Relaxed surfaces of Hf5SiGe3 (P63/mcm)

Miller indices refer to the conventional cell with roughly a = 8.2 Å, c = 5.6 Å. A slab's termination, or an adsorbate's site, needn't be the most stable one. Unless it was free, the lattice is the bulk crystal's, which may come from another functional.

A (10-10) slab (12 Ge, 20 Hf and 4 Si atoms), relaxed in r2SCAN:
36
Lattice="5.6056 0 0 0 8.2006 0 0 0 27.6852" pbc="T T F"
Ge 1.401 2.38 7.518
Ge 4.204 5.821 7.518
Hf 0 0 8.058
Hf 2.803 0 8.058
Hf 4.204 2.96 8.279
Hf 1.401 5.24 8.279
Si 0 4.1 10.168
Si 2.803 4.1 10.168
Ge 4.204 0.916 10.341
Ge 1.401 7.285 10.341
Hf 1.401 1.878 10.404
Hf 4.204 6.323 10.404
Hf 4.204 3.053 12.158
Hf 1.401 5.147 12.158
Hf 0 0 12.666
Hf 2.803 0 12.666
Ge 1.401 2.477 13.13
Ge 4.204 5.723 13.13
Ge 4.204 1.623 14.555
Ge 1.401 6.578 14.555
Hf 0 4.1 15.019
Hf 2.803 4.1 15.019
Hf 1.401 1.047 15.527
Hf 4.204 7.154 15.527
Hf 4.204 2.223 17.281
Ge 1.401 3.185 17.344
Ge 4.204 5.016 17.344
Hf 1.401 5.978 17.281
Si 0 0 17.518
Si 2.803 0 17.518
Hf 1.401 1.14 19.407
Hf 4.204 7.061 19.407
Hf 0 4.1 19.627
Hf 2.803 4.1 19.627
Ge 4.204 1.721 20.167
Ge 1.401 6.48 20.167

A (11-22) slab (30 Ge, 50 Hf and 10 Si atoms), relaxed in r2SCAN:
90
Lattice="9.9334 0 0 0 14.2039 0 0 0 25.5798" pbc="T T F"
Si 3.467 0 7.619
Ge 6.456 0 7.637
Si 8.138 7.102 7.608
Hf 1.617 1.812 7.924
Ge 5.912 4.406 7.917
Ge 5.912 9.797 7.917
Hf 1.617 12.392 7.924
Hf 7.869 2.319 8.152
Hf 3.104 4.689 8.157
Hf 3.104 9.515 8.157
Hf 7.869 11.885 8.152
Ge 0.31 4.261 8.308
Hf 0.712 7.102 8.306
Ge 0.31 9.943 8.308
Hf 5.649 7.102 8.359
Ge 9.646 0 8.65
Hf 4.816 1.981 8.847
Hf 4.816 12.223 8.847
Ge 3.195 7.102 9.643
Hf 8.041 5.273 9.801
Hf 8.041 8.931 9.801
Ge 2.643 2.768 10.308
Ge 2.643 11.436 10.308
Hf 7.425 0 10.408
Hf 9.7 2.354 10.419
Hf 9.7 11.85 10.419
Hf 2.239 0 10.471
Hf 4.693 4.753 10.53
Hf 4.693 9.451 10.53
Si 4.843 0 10.565
Si 9.733 7.102 10.648
Ge 6.88 2.84 10.731
Ge 6.88 11.364 10.731
Hf 1.522 5.168 11.013
Hf 1.522 9.036 11.013
Ge 6.335 7.102 11.108
Ge 9.833 0 12.09
Hf 4.617 1.921 12.32
Hf 4.617 12.283 12.32
Ge 9.163 4.321 12.461
Ge 9.163 9.883 12.461
Hf 3.992 7.102 12.589
Si 6.327 0 12.79
Hf 1.36 2.37 12.79
Hf 6.327 4.765 12.79
Si 1.36 7.102 12.79
Hf 6.327 9.439 12.79
Hf 1.36 11.834 12.79
Hf 8.661 7.102 12.991
Ge 3.491 4.321 13.118
Ge 3.491 9.883 13.118
Hf 8.037 1.921 13.26
Hf 8.037 12.283 13.26
Ge 2.82 0 13.49
Ge 6.319 7.102 14.472
Hf 1.198 5.168 14.567
Hf 1.198 9.036 14.567
Ge 5.773 2.84 14.849
Ge 5.773 11.364 14.849
Si 2.92 7.102 14.932
Si 7.811 0 15.015
Hf 7.961 4.753 15.05
Hf 7.961 9.451 15.05
Hf 0.481 0 15.109
Hf 5.228 0 15.171
Hf 2.954 2.354 15.161
Hf 2.954 11.85 15.161
Ge 0.077 2.768 15.271
Ge 0.077 11.436 15.271
Hf 4.612 5.273 15.779
Hf 4.612 8.931 15.779
Ge 9.459 7.102 15.936
Hf 7.837 1.981 16.733
Hf 7.837 12.223 16.733
Ge 3.007 0 16.93
Hf 7.005 7.102 17.221
Ge 2.41 4.261 17.272
Hf 2.008 7.102 17.274
Ge 2.41 9.943 17.272
Hf 4.784 2.319 17.428
Hf 9.55 4.689 17.423
Hf 9.55 9.515 17.423
Hf 4.784 11.885 17.428
Hf 1.103 1.812 17.655
Ge 6.742 4.406 17.663
Ge 6.742 9.797 17.663
Hf 1.103 12.392 17.655
Ge 6.197 0 17.943
Si 9.186 0 17.961
Si 4.516 7.102 17.972

A (0001) slab (24 Ge, 40 Hf and 8 Si atoms), relaxed in r2SCAN:
72
Lattice="8.2006 0 0 0 14.2039 0 0 0 26.2113" pbc="T T F"
Si 3.046 7.102 7.324
Hf 4.037 2.36 7.649
Hf 4.037 11.844 7.649
Ge 5.039 0 8.644
Ge 1.592 2.725 8.821
Ge 5.702 4.269 8.762
Ge 5.702 9.935 8.762
Ge 1.592 11.478 8.821
Ge 0.889 7.102 8.896
Hf 6.117 7.102 9.006
Hf 2.26 0 9.117
Hf 7.096 1.858 9.101
Hf 3.041 5.163 9.05
Hf 3.041 9.041 9.05
Hf 7.096 12.346 9.101
Hf 8.173 4.73 10.091
Hf 8.173 9.474 10.091
Hf 4.119 2.321 10.346
Hf 4.119 11.882 10.346
Si 0.032 0 10.365
Si 4.042 7.102 10.463
Ge 7.271 7.102 11.602
Ge 6.626 2.775 11.703
Ge 2.469 4.306 11.702
Hf 5.23 5.121 11.717
Hf 1.787 7.102 11.721
Hf 5.23 9.083 11.717
Ge 2.469 9.898 11.702
Ge 6.626 11.429 11.703
Ge 3.252 0 11.755
Hf 6.019 0 11.806
Hf 1.12 1.915 11.768
Hf 1.12 12.289 11.768
Si 4.073 7.102 12.996
Hf 4.112 2.364 13.145
Hf 8.189 4.738 13.066
Hf 8.189 9.466 13.066
Hf 4.112 11.84 13.145
Si 0.027 0 13.216
Hf 2.98 5.187 14.444
Hf 6.282 7.102 14.405
Hf 2.98 9.017 14.444
Hf 2.313 0 14.49
Hf 7.071 1.981 14.494
Ge 1.631 2.796 14.509
Ge 5.675 4.327 14.508
Ge 0.849 7.102 14.457
Ge 5.675 9.877 14.508
Ge 1.631 11.408 14.509
Hf 7.071 12.223 14.494
Ge 5.03 0 14.61
Si 0.058 0 15.748
Si 4.068 7.102 15.846
Hf 8.182 4.78 15.865
Hf 8.182 9.423 15.865
Hf 4.128 2.372 16.12
Hf 4.128 11.832 16.12
Hf 5.205 5.244 17.11
Hf 1.84 7.102 17.095
Hf 5.205 8.96 17.11
Hf 6.184 0 17.206
Hf 1.059 1.939 17.161
Hf 1.059 12.265 17.161
Ge 3.211 0 17.315
Ge 6.599 2.833 17.449
Ge 2.509 4.377 17.39
Ge 2.509 9.827 17.39
Ge 6.599 11.371 17.449
Ge 7.262 7.102 17.567
Hf 0.063 4.742 18.562
Hf 0.063 9.462 18.562
Si 1.054 0 18.887

A (10-11) slab (18 Ge, 30 Hf and 6 Si atoms), relaxed in r2SCAN with the first 20 atoms held:
54
Lattice="8.2006 0 0 4.1003 9.0477 0 0 0 27.6546" pbc="T T F"
Ge 2.489 2.694 11.354
Hf 5.203 2.003 11.9
Si 8.201 8.683 11.984
Hf 7.097 6.315 12.068
Ge 9.812 5.623 12.613
Hf 8.201 3.23 12.717
Hf 1.894 0.503 13.084
Ge 7.324 0.503 13.084
Hf 4.1 6.824 13.451
Ge 5.712 4.431 13.554
Hf 2.997 3.74 14.1
Si 4.1 1.371 14.184
Hf 9.304 8.051 14.268
Ge 6.589 7.36 14.814
Hf 8.201 4.966 14.917
Hf 6.307 2.24 15.284
Ge 9.077 2.24 15.284
Hf 4.1 8.561 15.651
Ge 10.689 6.168 15.754
Hf 5.203 5.476 16.3
Si 8.069 5.39 7.224
Hf 9.504 7.509 7.774
Hf 7.248 3.009 7.891
Ge 1.526 2.102 8.184
Hf 4.157 8.693 8.354
Ge 3.293 5.975 8.671
Hf 6.043 5.991 8.842
Ge 5.767 0.928 9.009
Hf 4.071 3.192 8.972
Hf 9.294 4.606 9.718
Hf 2.955 0.341 9.76
Si 8.181 7.027 9.821
Ge 6.619 3.885 10.445
Hf 8.189 1.457 10.553
Ge 5.001 7.794 10.902
Hf 10.439 7.821 10.918
Hf 4.119 5.052 11.253
Si 4.081 3.093 16.324
Hf 3.004 0.711 16.473
Ge 5.741 0.068 17.032
Hf 8.194 6.773 17.098
Ge 7.338 3.982 17.385
Hf 1.919 4.06 17.471
Hf 8.288 1.295 17.817
Ge 5.69 7.897 18.033
Hf 5.252 2.578 18.536
Hf 11.223 7.175 18.54
Si 3.907 4.786 19.11
Ge 2.524 1.863 19.214
Hf 6.298 5.642 19.357
Hf 8.289 8.671 19.361
Ge 9.018 5.881 19.687
Ge 6.652 0.675 19.938
Hf 8.251 3.142 19.927
